Relaxed structures: amorphous SiO2/HfO2 with an oxide layer of 75% Tb and 25% Te

Each slab has the added oxide between SiO2 below and HfO2 above. Learned potentials melted, quenched and relaxed it. DFT then relaxed only its middle, for up to 12 steps.

A slab (Hf24O109Si24Tb6Te2), relaxed in r2SCAN:
165
Lattice="10.5 0 0 0 10.5 0 0 0 29" pbc="T T F"
O 8.124 0.929 5.098
O 7.974 6.078 5.242
O 9.106 3.44 5.298
O 7.489 8.835 5.315
O 5.513 0.102 5.411
O 0.269 1.223 5.37
Si 9.298 1.867 5.736
Si 7.098 10.354 5.76
O 2.879 0.58 5.91
O 4.642 2.486 6.003
Si 8.251 4.642 6.02
O 5.643 7.14 6.035
Si 7.268 7.373 5.995
O 6.774 4.021 6.22
O 1.047 9.253 6.175
Si 1.318 0.357 6.29
Si 4.408 0.924 6.294
O 4.247 4.987 6.257
O 2.831 7.26 6.354
Si 5.257 3.793 6.689
Si 4.265 6.544 6.677
Si 1.547 7.996 7.081
O 7.22 0.104 7.372
O 9.171 1.807 7.356
O 9.016 5.047 7.41
O 0.276 7.023 7.363
O 8.074 7.434 7.429
O 1.049 0.831 7.827
O 4.71 0.629 7.884
Si 9.333 6.546 7.984
O 5.75 8.758 8.188
O 5.366 3.629 8.302
O 4.401 6.579 8.299
Si 6.03 10.327 8.425
Si 10.263 1.562 8.509
O 2.059 8.61 8.488
O 0.171 3.093 8.837
O 2.837 3.448 8.862
Si 5.151 7.645 9.218
Si 4.306 3.65 9.592
O 9.641 6.591 9.57
Si 1.453 3.475 9.711
O 6.481 0.317 9.88
O 10.112 0.741 9.924
O 6.371 6.815 9.896
Si 2.417 8.651 10.043
O 1.202 4.97 10.235
O 4.024 8.354 10.209
O 4.595 5.034 10.397
Si 0.404 6.319 10.563
O 1.481 7.514 10.727
O 1.979 10.088 10.675
O 1.533 2.265 10.819
O 4.208 2.675 10.942
Si 0.906 0.772 10.965
Si 6 5.615 10.98
O 7.067 4.507 11.382
Si 6.595 0.049 11.471
O 7.038 8.979 11.632
O 10.239 6.184 12.007
O 7.829 0.984 12.144
O 5.666 6.595 12.249
O 5.3 0.383 12.281
O 0.416 0.721 12.52
Si 3.618 2.951 12.481
Si 6.596 7.833 12.701
O 2.389 3.956 12.774
Tb 7.358 3.279 13.204
O 8.021 7.207 13.196
O 4.944 3.624 13.283
Si 9.283 6.212 13.269
Te 9.183 0.105 13.418
O 3.174 1.677 13.431
O 8.953 4.724 13.769
O 5.749 8.529 13.87
O 9.316 1.838 14.187
Tb 1.198 2.719 14.225
Tb 4.822 0.4 14.352
Te 1.626 6.345 14.438
O 10.149 6.843 14.529
Si 4.965 4.511 14.689
O 6.508 4.985 14.68
O 6.598 1.576 14.781
O 4.026 5.853 14.77
O 8.796 10.118 15.339
O 1.276 4.794 15.365
Hf 5.06 7.524 15.534
O 1.878 7.726 15.693
O 4.781 3.517 15.939
O 4.622 9.371 15.945
Tb 8.265 5.534 15.97
Hf 7.973 1.357 16.203
O 1.771 2.258 16.211
O 8.456 3.36 16.324
O 6.847 7.415 16.303
Tb 8.767 8.699 17.327
O 3.92 7.333 17.458
Hf 2.048 8.524 17.541
O 7.155 10.363 17.54
O 9.634 6.64 17.66
O 9.396 1.425 17.757
Hf 1.962 3.308 17.797
O 3.414 4.777 17.799
O 0.306 9.544 17.812
Hf 5.218 3.698 17.877
O 7.003 4.944 17.862
O 3.335 9.927 18.036
O 6.766 2.322 18.121
O 0.07 4.14 18.132
Tb 5.425 8.922 18.172
O 3.891 2.32 18.424
Hf 8.66 3.407 18.41
O 7.432 7.911 18.874
O 1.692 7.191 18.977
O 1.508 1.898 19.175
Hf 10.481 0.538 19.309
Hf 0.096 5.834 19.273
Hf 3.481 6.117 19.306
Hf 7.266 0.811 19.449
Hf 3.267 0.747 19.478
Hf 6.834 6.209 19.504
O 5.102 7.28 19.724
O 5.19 4.71 19.782
O 8.768 9.995 19.844
O 5.304 10.476 19.817
O 1.818 4.823 19.898
O 8.716 5.024 19.86
O 8.684 2.181 19.984
O 1.678 10.007 19.987
O 3.477 0.732 21.541
O 6.977 0.733 21.543
O 10.477 0.725 21.545
O 3.478 5.984 21.546
O 6.976 5.985 21.549
O 10.481 5.975 21.548
O 10.479 3.449 21.739
O 3.478 3.458 21.742
O 6.981 3.459 21.736
O 3.478 8.706 21.744
O 6.977 8.706 21.742
O 10.478 8.699 21.73
Hf 1.728 4.571 22.031
Hf 5.229 4.575 22.027
Hf 8.731 4.573 22.03
Hf 1.726 9.82 22.023
Hf 5.227 9.823 22.029
Hf 8.728 9.822 22.024
Hf 3.477 1.985 23.127
Hf 6.978 1.989 23.126
Hf 10.477 1.982 23.13
Hf 3.477 7.235 23.132
Hf 6.977 7.238 23.133
Hf 10.478 7.237 23.128
O 1.726 0.69 23.495
O 5.225 0.695 23.498
O 8.726 0.692 23.497
O 1.73 5.942 23.503
O 5.226 5.944 23.501
O 8.728 5.944 23.501
O 1.726 3.131 23.559
O 5.23 3.135 23.551
O 8.728 3.134 23.556
O 1.722 8.384 23.554
O 5.228 8.386 23.56
O 8.731 8.386 23.553

A slab (Hf24O109Si24Tb6Te2), relaxed in r2SCAN:
165
Lattice="10.5 0 0 0 10.5 0 0 0 29" pbc="T T F"
O 7.371 4.934 5.134
O 4.651 5.591 5.106
O 2.756 3.813 5.342
O 6.246 7.569 5.32
O 1.428 1.684 5.381
O 9.384 2.866 5.375
O 9.777 0.232 5.645
Si 6.162 5.963 5.623
O 4.251 1.66 5.808
Si 10.389 1.69 5.949
Si 3.29 5.213 5.924
O 2.093 6.323 5.936
O 6.211 10.37 5.946
Si 2.782 2.344 6.03
O 6.855 2.518 5.985
Si 8.045 3.649 5.962
O 8.3 8.687 6.094
O 0.492 8.458 6.284
Si 6.706 8.83 6.266
Si 5.757 1.38 6.421
Si 9.676 9.382 6.529
Si 1.117 7.121 6.975
O 6.214 5.723 7.228
O 8.59 4.231 7.402
O 3.717 4.89 7.454
O 10.267 6.33 7.461
O 10.495 1.789 7.581
O 2.528 2.356 7.648
O 6.161 8.542 7.763
O 5.701 1.542 8.034
O 9.468 9.701 8.1
Si 9.78 4.975 8.227
O 2.06 7.514 8.246
O 0.676 4.146 8.266
Si 5.046 5.304 8.26
Si 1.121 2.605 8.422
O 5.531 3.984 9.054
Si 5.312 8.197 9.113
O 4.885 6.609 9.211
O 3.871 8.979 9.34
Si 5.847 2.404 9.401
Si 2.348 8.384 9.567
Si 9.927 9.611 9.645
O 9.271 5.353 9.673
O 1.061 9.403 9.76
O 7.386 2.14 9.873
O 1.294 2.175 9.972
O 9.121 8.341 10.291
O 6.36 8.569 10.283
O 9.379 0.427 10.445
O 4.871 2.064 10.64
O 2.385 7.4 10.865
Si 8.449 1.662 10.976
O 9.524 2.912 11.124
Si 7.707 8.264 11.125
Si 0.644 2.739 11.347
Te 4.015 3.811 11.453
O 7.618 6.699 11.637
Tb 9.706 5.307 11.668
O 1.071 4.207 11.782
O 5.724 4.379 11.794
Si 2.928 6.934 12.315
O 7.803 9.165 12.409
O 7.812 1.495 12.458
O 3.395 5.439 12.492
O 0.874 1.726 12.564
O 4.137 7.922 12.805
O 7.982 4.614 13.028
O 4.016 2.942 13.21
Si 7.568 6.177 13.193
O 1.216 9.751 13.154
Tb 6.485 3.075 13.425
O 1.668 7.163 13.356
Si 1.08 0.743 13.802
O 8.902 6.724 13.891
O 6.188 6.593 13.973
Si 5.112 7.866 14.091
Tb 7.753 10.35 14.117
Si 1.426 8.524 14.186
O 5.719 9.333 14.338
O 2.395 1.179 14.634
O 10.26 0.658 14.795
Hf 3.041 3.253 14.985
O 6.46 1.448 15.06
O 0.22 8.347 15.226
O 2.615 8.996 15.198
O 6.498 4.033 15.509
O 3.8 4.901 15.548
O 4.431 7.419 15.496
Tb 4.311 0.07 15.611
O 8.487 9.144 15.911
Tb 9.268 6.768 16.022
O 1.242 3.426 16.121
O 4.213 2.259 16.23
Hf 5.506 5.707 16.269
Hf 10.279 10.016 16.492
O 7.039 7.105 16.715
Hf 6.168 2.49 16.844
Hf 2.878 7.87 16.962
O 1.249 6.444 17.248
O 6.225 0.081 17.258
O 8.954 5.023 17.292
O 1.244 1.069 17.542
O 3.724 9.643 17.57
Hf 7.509 8.775 17.713
O 1.041 8.95 17.652
O 5.61 4.357 17.803
O 4.341 6.671 17.802
O 8.936 0.071 17.88
Te 1.371 2.907 17.901
O 9.23 7.771 18.271
O 5.057 2.044 18.767
O 7.598 2.742 18.775
O 10.148 2.838 18.755
Hf 0.55 7.097 18.898
Hf 5.391 0.066 19.102
Hf 8.803 4.493 19.058
O 5.93 8.466 19.083
Tb 1.924 10.169 19.244
O 2.541 7.84 19.289
Hf 8.881 1.175 19.521
Hf 5.514 3.802 19.678
Hf 4.434 7.192 19.675
O 10.463 5.435 19.863
O 7.205 0.173 20.017
O 7.074 5.06 20.046
O 4.049 5.203 20.029
O 0.002 0.147 20.103
O 3.779 10.349 20.174
O 1.889 1.468 21.715
O 5.383 1.466 21.709
O 8.892 1.469 21.707
O 1.889 6.716 21.711
O 5.387 6.717 21.711
O 8.89 6.72 21.709
O 1.887 4.194 21.905
O 5.384 4.196 21.9
O 8.886 4.197 21.901
O 1.89 9.443 21.903
O 5.385 9.445 21.907
O 8.889 9.449 21.903
Hf 0.14 0.065 22.196
Hf 3.637 0.064 22.2
Hf 7.137 0.063 22.194
Hf 0.136 5.314 22.194
Hf 3.636 5.315 22.196
Hf 7.136 5.314 22.194
Hf 1.887 2.73 23.296
Hf 5.385 2.729 23.29
Hf 8.887 2.728 23.289
Hf 1.887 7.979 23.294
Hf 5.387 7.978 23.295
Hf 8.888 7.981 23.291
O 0.137 1.44 23.666
O 3.638 1.44 23.669
O 7.138 1.439 23.66
O 0.134 3.88 23.72
O 3.637 3.882 23.722
O 7.134 3.879 23.716
O 0.138 6.691 23.663
O 3.636 6.689 23.666
O 7.138 6.69 23.663
O 0.138 9.132 23.721
O 3.636 9.131 23.727
O 7.137 9.13 23.72

A slab (Hf24O109Si24Tb6Te2), relaxed in r2SCAN:
165
Lattice="10.5 0 0 0 10.5 0 0 0 30" pbc="T T F"
O 0.847 8.879 5.396
O 0.932 1.259 5.612
O 0.265 6.257 5.723
O 2.784 7.264 5.739
Si 1.23 7.497 6.166
Si 0.783 10.255 6.247
O 1.045 3.868 6.317
O 5.348 8.243 6.348
O 8.918 4.305 6.385
O 4.71 5.647 6.476
Si 10.377 4.962 6.63
Si 4.135 7.156 6.595
Si 1.398 2.364 6.741
O 9.794 10.191 6.844
O 8.168 1.87 6.967
O 2.973 2.084 7.042
O 4.761 0.127 7.133
O 6.418 3.913 7.163
Si 7.937 3.423 7.34
O 7.31 9.97 7.348
O 2.071 10.156 7.266
Si 5.804 9.42 7.417
Si 8.584 0.428 7.591
Si 3.33 0.616 7.672
Si 5.347 4.935 7.792
O 1.03 7.616 7.796
O 0.608 2.029 8.122
O 10.328 5.417 8.192
O 3.703 7.353 8.154
O 4.253 4.157 8.701
O 5.888 6.121 8.814
O 8.192 3.64 8.914
O 5.713 8.797 8.92
Si 0.256 6.779 8.961
O 9.165 0.664 9.112
Si 4.938 7.411 9.211
O 3.46 0.611 9.279
O 9.732 8.024 9.379
Si 0.411 1.443 9.683
O 6.01 2.058 9.834
Si 9.767 9.591 9.826
O 0.759 10.27 9.756
Tb 3.027 5.077 10.143
O 1.212 6.299 10.138
O 1.381 2.766 10.237
Si 7.208 3.176 10.198
Si 4.514 1.498 10.315
O 4.186 7.057 10.616
O 6.54 4.495 10.825
O 8.576 9.53 10.897
O 3.756 2.779 11.009
O 10.251 1.322 11.234
O 7.377 6.978 11.178
O 8.117 2.64 11.414
O 4.711 0.449 11.542
Si 7.808 8.415 11.783
Si 6.779 5.643 11.944
Te 1.992 2.701 12.074
O 6.449 9.117 12.237
Si 9.385 2.186 12.304
O 2.384 4.524 12.384
O 0.042 3.321 12.737
O 5.41 5.844 12.726
Si 5.229 10.018 12.743
O 7.946 5.206 13.021
Tb 3.615 6.911 12.978
O 8.836 8.176 12.988
O 4.087 9.046 13.358
O 8.922 1.375 13.596
O 5.712 0.304 14.085
O 1.619 6.624 14.485
Si 8.159 5.337 14.626
Si 9.047 8.214 14.576
Tb 0.595 4.543 14.693
O 1.881 2.67 14.84
O 0.049 8.753 14.889
O 9.113 6.633 15.002
Te 1.709 0.639 15.108
Tb 7.556 0.726 15.122
O 4.292 6.814 15.056
O 9.039 4.114 15.173
O 6.749 5.594 15.31
O 7.975 9.159 15.29
Si 1.313 7.88 15.466
O 2.423 9.083 15.572
Tb 4.653 9.336 15.726
O 3.335 0.906 16.036
Si 5.399 6.126 15.985
Tb 3.286 3.162 16.543
O 0.557 0.784 16.591
O 4.935 4.696 16.727
O 5.973 0.541 16.754
O 5.74 7.498 16.858
O 1.384 4.222 16.978
O 1.013 7.453 16.998
O 9.566 2.51 18.491
O 4.298 2.623 18.487
O 4.384 9.376 18.466
O 9.562 9.44 18.511
Hf 0.187 0.714 18.59
O 6.838 2.528 18.567
O 7.088 5.909 18.552
Hf 5.787 0.688 18.67
Hf 0.42 4.061 18.705
O 10.031 5.94 18.748
O 6.887 9.445 18.698
Hf 5.828 4.297 18.826
O 4.525 6.02 18.788
Hf 0.399 7.893 18.801
Hf 5.884 7.667 18.868
O 1.577 2.116 19.099
O 1.534 9.814 19.151
O 2.045 4.435 19.89
O 2.058 7.516 19.901
Hf 8.274 2.488 20.118
Hf 3.19 2.604 20.134
Hf 8.459 5.93 20.114
Hf 3.236 9.348 20.055
Hf 3.255 5.986 20.22
Hf 8.302 9.474 20.152
O 7.161 0.753 20.336
O 4.171 0.734 20.445
O 7.222 4.246 20.391
O 7.297 7.645 20.385
O 9.74 0.727 20.522
O 9.761 4.14 20.594
O 4.536 4.176 20.597
O 4.535 7.78 20.627
O 9.783 7.776 20.601
O 3.341 2.478 22.255
O 8.588 2.476 22.251
O 3.336 5.97 22.257
O 8.585 5.97 22.258
O 3.339 9.469 22.258
O 8.588 9.467 22.256
O 5.865 2.471 22.447
O 0.614 2.473 22.451
O 0.611 5.972 22.46
O 5.863 5.97 22.454
O 0.614 9.469 22.454
O 5.864 9.47 22.451
Hf 4.752 0.721 22.74
Hf 10.002 0.721 22.738
Hf 4.748 4.22 22.739
Hf 9.999 4.221 22.744
Hf 4.749 7.719 22.741
Hf 9.999 7.721 22.747
Hf 2.086 2.472 23.839
Hf 7.336 2.472 23.835
Hf 2.085 5.97 23.843
Hf 7.334 5.969 23.842
Hf 2.085 9.469 23.842
Hf 7.334 9.469 23.839
O 3.379 0.723 24.21
O 8.628 0.723 24.205
O 3.377 4.22 24.213
O 8.627 4.22 24.215
O 3.376 7.72 24.212
O 8.626 7.721 24.217
O 0.939 0.722 24.265
O 6.189 0.723 24.265
O 0.936 4.219 24.271
O 6.186 4.22 24.265
O 0.936 7.723 24.274
O 6.186 7.721 24.267
